Relaxed structures from a DFT study of SiHN(C(CH3)(NCH(CH3)2))(CH(CH3)2) adsorbed on Co(0001)

They can include metastable forms and reference structures, such as a clean host or a free molecule. Learned potentials proposed many of the starting structures, and made any amorphous part.

A slab (C8Co100H18N2Si, net moment 162.9 μB), relaxed in rev-vdW-DF2 with the first 50 atoms held:
129
Lattice="12.3913 0 0 -6.1956 10.7311 0 0 0 25" pbc="T T F"
Co 0 1.431 6
Co 2.478 1.431 6
Co 4.956 1.431 6
Co 7.435 1.431 6
Co 9.913 1.431 6
Co -1.239 3.577 6
Co 1.239 3.577 6
Co 3.717 3.577 6
Co 6.196 3.577 6
Co 8.674 3.577 6
Co -2.478 5.723 6
Co 0 5.723 6
Co 2.478 5.723 6
Co 4.957 5.723 6
Co 7.435 5.723 6
Co -3.717 7.87 6
Co -1.239 7.87 6
Co 1.239 7.87 6
Co 3.717 7.87 6
Co 6.196 7.87 6
Co -4.957 10.016 6
Co -2.478 10.016 6
Co 0 10.016 6
Co 2.478 10.016 6
Co 4.957 10.016 6
Co 1.239 0.715 8.001
Co 3.717 0.715 8.001
Co 6.196 0.715 8.001
Co 8.674 0.715 8.001
Co 11.152 0.715 8.001
Co 0 2.862 8.001
Co 2.478 2.862 8.001
Co 4.957 2.862 8.001
Co 7.435 2.862 8.001
Co 9.913 2.862 8.001
Co -1.239 5.008 8.001
Co 1.239 5.008 8.001
Co 3.717 5.008 8.001
Co 6.196 5.008 8.001
Co 8.674 5.008 8.001
Co -2.478 7.154 8.001
Co 0 7.154 8.001
Co 2.478 7.154 8.001
Co 4.957 7.154 8.001
Co 7.435 7.154 8.001
Co -3.717 9.3 8.001
Co -1.239 9.3 8.001
Co 1.239 9.3 8.001
Co 3.717 9.3 8.001
Co 6.196 9.3 8.001
Co 4.93 1.435 10.009
Co 7.437 1.428 10
Co -1.238 3.578 10.038
Co 1.233 3.568 10.045
Co 3.707 3.578 10.044
Co 6.186 3.576 10.037
Co 8.672 3.579 10.027
Co -2.477 5.722 10.042
Co 0.001 5.724 10.043
Co 2.474 5.72 10.034
Co 4.951 5.72 10.04
Co 7.433 5.719 10.039
Co -3.71 7.869 10.038
Co -1.233 7.871 10.038
Co 1.238 7.883 10.047
Co 3.716 7.877 10.037
Co 6.196 7.863 10.031
Co -4.952 10.014 10.033
Co -2.47 10.023 10.037
Co -0.023 1.417 10.065
Co 2.466 1.427 10.052
Co 9.916 1.419 10.054
Co 0.016 10.016 10.069
Co 2.487 10.008 10.089
Co 4.952 10.021 10.082
Co 1.226 0.711 11.979
Co 3.721 0.718 11.991
Co 6.169 0.819 11.95
Co 8.616 0.752 12.004
Co -0.017 2.843 11.985
Co 2.466 2.858 11.989
Co 4.942 2.879 11.981
Co 7.43 2.885 11.957
Co 9.912 2.882 11.957
Co -1.237 5.008 11.984
Co 1.238 4.995 11.977
Co 3.712 5.007 11.985
Co 6.198 5.009 11.984
Co 8.679 5.012 11.982
Co 2.498 7.139 11.953
Co 4.969 7.133 11.966
Co 7.456 7.138 11.968
Co -2.469 7.156 11.985
Co -0.002 7.15 11.978
Co -3.682 9.299 11.971
Co -1.242 9.28 12.016
Co 6.257 9.27 11.966
Co 11.07 0.684 12.124
Co 1.28 9.281 12.089
Co 3.789 9.264 12.078
N 3.961 10.431 13.701
Si -0.146 10.324 13.764
C 8.807 0.184 13.9
H 1.091 7.094 14.112
H 6.491 9.167 14.095
N 1.592 9.845 14.126
H 9.211 2.255 14.45
H 0.288 0.919 14.464
H 5.136 8.155 14.694
C 8.641 1.391 14.825
H 7.585 1.692 14.876
C 5.709 9.075 14.885
C 4.828 10.312 14.93
H 2.913 8.487 15.028
C 0.969 7.604 15.087
H -0.842 10.309 15.097
C 11.879 0.819 15.219
H 11.293 1.747 15.207
H -0.095 7.86 15.207
C 1.877 8.825 15.198
H 6.26 8.963 15.832
H 4.132 10.187 15.774
H 8.988 1.183 15.853
H 1.235 6.878 15.869
H -0.036 0.718 16.207
C 1.738 9.402 16.615
H 0.71 9.749 16.794
H 2.416 10.238 16.816
H 1.96 8.612 17.348

A slab (C8Co100H18N2Si, net moment 163.6 μB), relaxed in rev-vdW-DF2 with the first 50 atoms held:
129
Lattice="12.3913 0 0 -6.1956 10.7311 0 0 0 25" pbc="T T F"
Co 0 1.431 6
Co 2.478 1.431 6
Co 4.956 1.431 6
Co 7.435 1.431 6
Co 9.913 1.431 6
Co -1.239 3.577 6
Co 1.239 3.577 6
Co 3.717 3.577 6
Co 6.196 3.577 6
Co 8.674 3.577 6
Co -2.478 5.723 6
Co 0 5.723 6
Co 2.478 5.723 6
Co 4.957 5.723 6
Co 7.435 5.723 6
Co -3.717 7.87 6
Co -1.239 7.87 6
Co 1.239 7.87 6
Co 3.717 7.87 6
Co 6.196 7.87 6
Co -4.957 10.016 6
Co -2.478 10.016 6
Co 0 10.016 6
Co 2.478 10.016 6
Co 4.957 10.016 6
Co 1.239 0.715 8.001
Co 3.717 0.715 8.001
Co 6.196 0.715 8.001
Co 8.674 0.715 8.001
Co 11.152 0.715 8.001
Co 0 2.862 8.001
Co 2.478 2.862 8.001
Co 4.957 2.862 8.001
Co 7.435 2.862 8.001
Co 9.913 2.862 8.001
Co -1.239 5.008 8.001
Co 1.239 5.008 8.001
Co 3.717 5.008 8.001
Co 6.196 5.008 8.001
Co 8.674 5.008 8.001
Co -2.478 7.154 8.001
Co 0 7.154 8.001
Co 2.478 7.154 8.001
Co 4.957 7.154 8.001
Co 7.435 7.154 8.001
Co -3.717 9.3 8.001
Co -1.239 9.3 8.001
Co 1.239 9.3 8.001
Co 3.717 9.3 8.001
Co 6.196 9.3 8.001
Co 0.001 1.426 10.04
Co 2.479 1.437 10.038
Co 4.952 1.424 10.042
Co 7.431 1.429 10.046
Co 9.906 1.435 10.042
Co -1.24 3.578 10.047
Co 1.239 3.579 10.045
Co 3.719 3.584 10.045
Co 6.189 3.571 10.045
Co 8.674 3.568 10.042
Co -2.483 5.729 10.041
Co 0.002 5.721 10.045
Co 7.432 5.695 9.988
Co -3.704 7.91 10.04
Co -1.231 7.864 10.038
Co 1.246 7.867 10.046
Co 6.188 7.869 10.036
Co -0.007 10.015 10.04
Co 2.471 10.013 10.046
Co 4.935 10.026 9.997
Co 2.483 5.726 10.05
Co 4.96 5.737 10.059
Co 3.731 7.867 10.062
Co -4.92 10.004 10.052
Co -2.505 9.998 10.085
Co 7.539 7.062 11.896
Co 6.162 9.433 11.926
Co 1.248 0.737 11.98
Co 3.707 0.702 11.973
Co 6.193 0.713 11.979
Co 8.668 0.719 11.988
Co 11.144 0.74 11.975
Co 0.002 2.867 11.988
Co 2.479 2.87 11.981
Co 4.953 2.857 11.984
Co 7.433 2.857 11.989
Co 9.913 2.865 11.991
Co -1.237 5.014 11.989
Co 1.243 5.01 11.988
Co 3.72 5.001 11.991
Co 6.214 4.992 11.972
Co 8.69 4.993 11.974
Co -2.462 7.167 11.988
Co 0.006 7.151 11.984
Co 2.474 7.158 11.991
Co -1.255 9.286 11.973
Co 1.228 9.301 11.984
Co 3.711 9.324 11.977
Co 4.95 7.145 12.1
Co -3.827 9.256 12.491
Si 6.471 8.001 13.544
H 4.974 7.179 13.718
H 3.907 0.165 13.867
N -3.664 9.528 14.544
H -1.022 9.093 14.903
C -2.627 10.55 14.875
H 2.117 1.423 15.007
H 5.683 5.569 15.046
N 6.998 8.098 15.224
H 5.652 0.001 15.391
H 3.779 1.888 15.421
C 3.027 1.091 15.531
C -4.335 8.935 15.512
C -1.342 9.979 15.476
H 7.35 5.445 15.656
H 4.266 7.711 15.71
C 6.335 5.787 15.905
C 6.332 7.273 16.275
H -1.426 9.693 16.533
H 2.796 0.993 16.601
C 4.931 7.806 16.581
H 5.968 5.2 16.76
H 4.966 8.868 16.867
C -4.013 9.111 16.977
H -3.284 9.898 17.142
H 6.933 7.366 17.185
H 4.485 7.236 17.41
H -3.593 8.18 17.388
H -4.919 9.357 17.55

A slab (C8Co100H18N2Si, net moment 162.5 μB), relaxed in rev-vdW-DF2 with the first 50 atoms held:
129
Lattice="12.3913 0 0 -6.1956 10.7311 0 0 0 25" pbc="T T F"
Co 0 1.431 6
Co 2.478 1.431 6
Co 4.956 1.431 6
Co 7.435 1.431 6
Co 9.913 1.431 6
Co -1.239 3.577 6
Co 1.239 3.577 6
Co 3.717 3.577 6
Co 6.196 3.577 6
Co 8.674 3.577 6
Co -2.478 5.723 6
Co 0 5.723 6
Co 2.478 5.723 6
Co 4.957 5.723 6
Co 7.435 5.723 6
Co -3.717 7.87 6
Co -1.239 7.87 6
Co 1.239 7.87 6
Co 3.717 7.87 6
Co 6.196 7.87 6
Co -4.957 10.016 6
Co -2.478 10.016 6
Co 0 10.016 6
Co 2.478 10.016 6
Co 4.957 10.016 6
Co 1.239 0.715 8.001
Co 3.717 0.715 8.001
Co 6.196 0.715 8.001
Co 8.674 0.715 8.001
Co 11.152 0.715 8.001
Co 0 2.862 8.001
Co 2.478 2.862 8.001
Co 4.957 2.862 8.001
Co 7.435 2.862 8.001
Co 9.913 2.862 8.001
Co -1.239 5.008 8.001
Co 1.239 5.008 8.001
Co 3.717 5.008 8.001
Co 6.196 5.008 8.001
Co 8.674 5.008 8.001
Co -2.478 7.154 8.001
Co 0 7.154 8.001
Co 2.478 7.154 8.001
Co 4.957 7.154 8.001
Co 7.435 7.154 8.001
Co -3.717 9.3 8.001
Co -1.239 9.3 8.001
Co 1.239 9.3 8.001
Co 3.717 9.3 8.001
Co 6.196 9.3 8.001
Co 0.003 1.432 10.03
Co 2.479 1.431 10.041
Co 4.952 1.438 10.022
Co 9.899 1.426 10.045
Co -1.241 3.58 10.021
Co 1.244 3.583 10.038
Co 3.715 3.579 10.041
Co 6.193 3.578 10.039
Co 0.001 5.731 10.042
Co 2.472 5.729 10.044
Co 4.948 5.73 10.027
Co -3.716 7.867 10.04
Co -1.244 7.862 10.042
Co 3.706 7.877 10.037
Co 6.198 7.862 10.032
Co -4.952 10.014 10.039
Co -2.476 10.014 10.04
Co 0.003 10.006 10.016
Co 4.955 10.007 10.031
Co 7.446 1.45 10.098
Co 8.679 3.574 10.071
Co -2.49 5.712 10.051
Co 7.448 5.706 10.062
Co 1.238 7.876 10.054
Co 2.467 10.041 10.067
Co 11.197 0.693 11.948
Co 1.253 0.711 11.98
Co 3.715 0.708 11.981
Co 6.149 0.656 11.96
Co 4.934 2.846 11.97
Co 9.968 2.817 12.008
Co 0.012 2.86 11.958
Co 2.474 2.859 11.986
Co -1.222 5.009 11.962
Co 1.237 5.009 11.988
Co 3.692 5.011 11.969
Co 6.137 5.067 11.955
Co -2.485 7.139 11.983
Co -0.007 7.156 11.992
Co 2.472 7.161 11.989
Co 4.939 7.181 11.967
Co 7.445 7.155 11.972
Co -3.711 9.297 11.982
Co -1.245 9.289 11.981
Co 1.229 9.308 11.995
Co 3.717 9.3 11.969
Co 6.21 9.286 11.966
Co 8.731 0.733 12.13
Co 7.359 2.98 12.107
Co 8.696 4.976 12.104
N 8.292 3.788 13.681
Si 6.995 1.506 13.765
C 9.37 2.808 13.897
H 6.039 5.475 14.08
N 8.793 1.463 14.158
H 4.359 9.81 14.369
H 11.392 0.642 14.481
H -1.544 4.227 14.541
H 5.63 3.816 14.636
H 8.243 6.486 14.588
H -1.07 2.556 14.84
H 1.96 9.584 14.789
C 10.469 3.245 14.852
C 7.729 4.409 14.946
C 6.241 4.701 14.857
C 4.486 10.708 14.998
H 6.328 1.68 15.101
C 9.325 0.622 15.28
C 8.453 5.704 15.337
H -2.852 5.593 15.405
H 7.881 3.656 15.743
C 2.138 10.25 15.651
H 5.888 5.137 15.805
H 10.106 3.327 15.895
H 4.956 10.388 15.942
H 1.174 10.639 16.007
H 9.426 1.299 16.147
H 8.078 6.051 16.312
H 2.569 9.638 16.457

A slab (C8Co100H18N2Si, net moment 164.1 μB), relaxed in rev-vdW-DF2 with the first 50 atoms held:
129
Lattice="12.3913 0 0 -6.1956 10.7311 0 0 0 25" pbc="T T F"
Co 0 1.431 6
Co 2.478 1.431 6
Co 4.956 1.431 6
Co 7.435 1.431 6
Co 9.913 1.431 6
Co -1.239 3.577 6
Co 1.239 3.577 6
Co 3.717 3.577 6
Co 6.196 3.577 6
Co 8.674 3.577 6
Co -2.478 5.723 6
Co 0 5.723 6
Co 2.478 5.723 6
Co 4.957 5.723 6
Co 7.435 5.723 6
Co -3.717 7.87 6
Co -1.239 7.87 6
Co 1.239 7.87 6
Co 3.717 7.87 6
Co 6.196 7.87 6
Co -4.957 10.016 6
Co -2.478 10.016 6
Co 0 10.016 6
Co 2.478 10.016 6
Co 4.957 10.016 6
Co 1.239 0.715 8.001
Co 3.717 0.715 8.001
Co 6.196 0.715 8.001
Co 8.674 0.715 8.001
Co 11.152 0.715 8.001
Co 0 2.862 8.001
Co 2.478 2.862 8.001
Co 4.957 2.862 8.001
Co 7.435 2.862 8.001
Co 9.913 2.862 8.001
Co -1.239 5.008 8.001
Co 1.239 5.008 8.001
Co 3.717 5.008 8.001
Co 6.196 5.008 8.001
Co 8.674 5.008 8.001
Co -2.478 7.154 8.001
Co 0 7.154 8.001
Co 2.478 7.154 8.001
Co 4.957 7.154 8.001
Co 7.435 7.154 8.001
Co -3.717 9.3 8.001
Co -1.239 9.3 8.001
Co 1.239 9.3 8.001
Co 3.717 9.3 8.001
Co 6.196 9.3 8.001
Co -0.001 1.421 10.044
Co 2.486 1.426 10.041
Co 4.952 1.439 10.044
Co 7.435 1.433 10.042
Co 9.914 1.43 10.047
Co -1.24 3.577 10.043
Co 1.231 3.551 9.989
Co 6.19 3.583 10.039
Co 8.673 3.577 10.042
Co -2.483 5.722 10.048
Co -0.008 5.742 10.046
Co 2.493 5.709 10.037
Co 7.426 5.725 10.042
Co 1.212 7.87 10.033
Co 3.744 7.89 9.979
Co 6.204 7.864 10.043
Co -4.951 10.013 10.047
Co -2.474 10.012 10.05
Co -0.002 10.023 10.047
Co 2.479 10.017 10.041
Co 4.966 10.023 10.044
Co 3.705 3.613 10.083
Co 4.919 5.716 10.084
Co -3.712 7.867 10.05
Co -1.229 7.863 10.068
Co 1.222 4.891 11.918
Co 2.567 7.231 11.88
Co 1.242 0.708 11.988
Co 3.72 0.714 11.987
Co 6.195 0.723 11.983
Co 8.671 0.72 11.99
Co 11.149 0.715 11.994
Co -0.009 2.841 11.974
Co 2.472 2.846 11.973
Co 4.947 2.875 11.974
Co 7.434 2.865 11.972
Co 9.907 2.86 11.988
Co -1.25 4.991 11.988
Co 6.177 5.023 11.978
Co 8.663 5.007 11.982
Co -2.484 7.149 11.992
Co 4.961 7.159 11.984
Co 7.434 7.153 11.99
Co -3.713 9.298 11.992
Co -1.235 9.311 11.993
Co 1.253 9.316 11.986
Co 3.731 9.316 11.971
Co 6.201 9.3 11.989
Co -0.004 7.167 12.12
Co 3.622 5.063 12.493
Si 1.506 6.288 13.561
H 0.028 7.112 13.766
H 4.981 3.281 13.903
N 3.806 4.836 14.553
H 6.479 5.018 14.786
C 4.74 3.726 14.901
H 3.136 2.301 15.202
N 2.166 6.37 15.186
H 3.412 8.761 15.162
H 6.821 3.359 15.322
H 1.064 8.092 15.319
C 6.104 4.191 15.411
C 3.192 5.506 15.508
H 4.758 1.688 15.584
C 4.099 2.567 15.664
C 1.784 7.58 15.98
C 2.954 8.553 16.141
H 6.105 4.527 16.458
H 2.584 9.504 16.552
H 3.935 2.769 16.731
H 3.739 8.182 16.816
C 3.477 5.337 16.978
H 0.239 6.528 17.094
H 4.369 4.744 17.166
C 1.014 7.287 17.271
H 2.618 4.847 17.462
H 3.612 6.311 17.458
H 0.514 8.21 17.6
H 1.655 6.949 18.094
